Relaxed structures: Fm-3m Li2S(110) on P42/mnm SnO2(100)

2 cells of Li2S(110) on 3 of SnO2(100), with [001] along [01-1]; the film is strained by +2.8% and −1.9% in the plane and +0.0% along its normal. The learned potential PET-MAD placed the film on the substrate, for up to three pairs of terminations. DFT then relaxed up to 6 Å on each side of the interface, with the rest of the substrate held and the rest of the film rigid, and the same atoms of each slab alone.

The interface (36 Li, 48 O, 18 S and 24 Sn atoms), relaxed in r2SCAN+rVV10:
126
Lattice="3.2048 4.7519 0 -6.4097 4.7519 0 0 0 50.4" pbc="T T F"
O -0.001 1.725 7.127
O -3.206 6.477 7.127
O -0.001 6.477 7.127
Sn -1.603 2.321 8.162
Sn -4.808 7.073 8.162
Sn -1.603 7.073 8.162
O -3.205 3.425 9.021
O 0 3.425 9.021
O -3.205 8.177 9.021
O -4.809 5.725 9.679
O -1.604 5.725 9.679
O 1.601 5.725 9.679
Sn -0.001 0.005 10.564
Sn -3.206 4.757 10.564
Sn -0.001 4.757 10.564
O -4.809 3.822 11.471
O -1.604 3.822 11.471
O 1.601 3.822 11.471
O 0 1.451 12.023
O -3.205 6.203 12.023
O 0 6.203 12.023
Sn -1.602 2.376 12.935
Sn 1.602 2.376 12.935
Sn -1.602 7.128 12.935
O -3.205 3.299 13.859
O 0 3.3 13.859
O -3.205 8.052 13.859
O -4.807 5.676 14.388
O -1.602 5.676 14.388
O 1.602 5.676 14.388
Sn 0 0 15.312
Sn -3.205 4.752 15.312
Sn 0 4.752 15.312
O -4.807 3.828 16.235
O -1.602 3.828 16.235
O 1.602 3.828 16.235
O 0 1.452 16.764
O -3.205 6.204 16.764
O 0 6.204 16.764
Sn -1.602 2.376 17.687
Sn 1.602 2.376 17.687
Sn -1.602 7.128 17.687
O -3.205 3.299 18.611
O 0 3.3 18.611
O -3.205 8.052 18.611
O -4.807 5.676 19.14
O -1.602 5.676 19.14
O 1.602 5.676 19.14
Sn 0 0 20.063
Sn -3.205 4.752 20.063
Sn 0 4.752 20.063
O -4.808 3.835 20.977
O -1.604 3.819 20.965
O 1.604 3.843 21.013
O 0.044 1.443 21.531
O -3.246 6.222 21.51
O -0.004 6.198 21.503
Sn -1.574 2.339 22.383
Sn -1.639 7.153 22.399
Sn 1.603 2.391 22.513
O -3.174 3.252 23.286
O -0.034 3.344 23.345
O -3.221 8.105 23.396
O -1.659 5.659 23.737
O 1.661 5.803 23.985
O -4.792 5.741 24.051
Sn -3.222 4.608 24.73
Sn -0.013 4.874 24.692
Sn -3.215 9.404 25.057
O -4.717 3.595 25.633
O 1.346 3.983 25.841
O -1.606 4.635 25.995
Li -1.708 6.492 26.919
Li -0.614 3.07 27.164
S 0.353 0.864 27.29
Li -4.117 4.282 27.546
Li 1.312 4.989 27.513
S -2.814 2.337 27.566
S -2.854 6.116 29.237
Li -3.556 8.525 29.288
Li -2.038 3.718 29.379
S 0.395 3.82 29.409
Li -5.215 6.337 29.404
Li -0.455 6.089 29.466
S -6.017 4.981 31.312
Li -3.605 4.973 31.325
Li -2.059 7.351 31.333
S -2.839 2.61 31.399
Li -0.417 2.613 31.37
Li 1.188 5 31.362
Li -2.038 3.803 33.359
S 0.378 3.799 33.359
Li -5.243 6.179 33.359
S -2.827 6.175 33.359
Li -0.409 6.171 33.359
Li -3.614 8.547 33.359
S -2.827 2.611 35.36
Li -0.409 2.607 35.359
S -6.032 4.987 35.36
Li -3.614 4.983 35.359
Li 1.166 4.991 35.359
Li -2.038 7.367 35.359
Li -2.038 3.803 37.36
S 0.378 3.799 37.36
Li -5.243 6.179 37.36
S -2.827 6.175 37.36
Li -0.409 6.171 37.36
Li -3.614 8.547 37.36
S -2.827 2.611 39.33
Li -0.409 2.604 39.349
S -6.032 4.987 39.33
Li -3.614 4.98 39.349
Li 1.166 4.994 39.35
Li -2.039 7.37 39.35
Li -2.046 3.783 41.334
Li -5.251 6.159 41.334
Li -0.407 6.187 41.331
Li -3.612 8.563 41.331
S 0.376 3.799 41.382
S -2.829 6.175 41.382
Li -0.487 2.459 43.235
Li -3.692 4.835 43.235
Li 1.233 5.133 43.24
Li -1.972 7.509 43.24
S -2.829 2.609 43.299
S -6.034 4.985 43.299

The strained slab of Fm-3m Li2S(110) alone (36 Li and 18 S atoms), relaxed in r2SCAN+rVV10:
54
Lattice="3.2048 4.7519 0 -6.4097 4.7519 0 0 0 30.24" pbc="T T F"
S -2.839 2.653 7.182
Li -3.699 4.88 7.245
S -6.043 5.029 7.182
Li 1.22 5.177 7.238
Li -1.982 7.554 7.244
Li -0.495 2.502 7.25
Li -2.053 3.832 9.145
S 0.366 3.844 9.098
Li -5.257 6.205 9.146
S -2.838 6.22 9.098
Li -0.417 6.228 9.147
Li -3.624 8.607 9.146
Li -0.418 2.647 11.13
S -2.836 2.656 11.149
S -6.041 5.032 11.149
Li -3.623 5.022 11.131
Li 1.154 5.04 11.129
Li -2.051 7.414 11.128
Li -2.048 3.848 13.119
S 0.368 3.844 13.119
Li -5.253 6.223 13.119
S -2.837 6.22 13.119
Li -0.419 6.216 13.119
Li -3.623 8.592 13.119
S -2.837 2.656 15.119
Li -0.419 2.652 15.119
S -6.041 5.032 15.119
Li -3.623 5.028 15.119
Li 1.157 5.036 15.119
Li -2.048 7.412 15.119
Li -2.048 3.848 17.119
S 0.368 3.844 17.12
Li -5.253 6.223 17.119
S -2.837 6.22 17.12
Li -0.419 6.216 17.119
Li -3.623 8.592 17.119
Li -0.419 2.649 19.109
S -2.837 2.655 19.089
S -6.042 5.031 19.089
Li -3.624 5.025 19.109
Li 1.156 5.039 19.11
Li -2.049 7.415 19.11
Li -2.056 3.828 21.093
S 0.366 3.844 21.142
Li -5.261 6.204 21.093
S -2.839 6.22 21.142
Li -0.417 6.232 21.091
Li -3.622 8.608 21.091
Li -0.497 2.503 22.994
Li -3.702 4.879 22.994
Li 1.223 5.178 22.999
Li -1.982 7.554 22.999
S -2.839 2.654 23.058
S -6.044 5.03 23.058
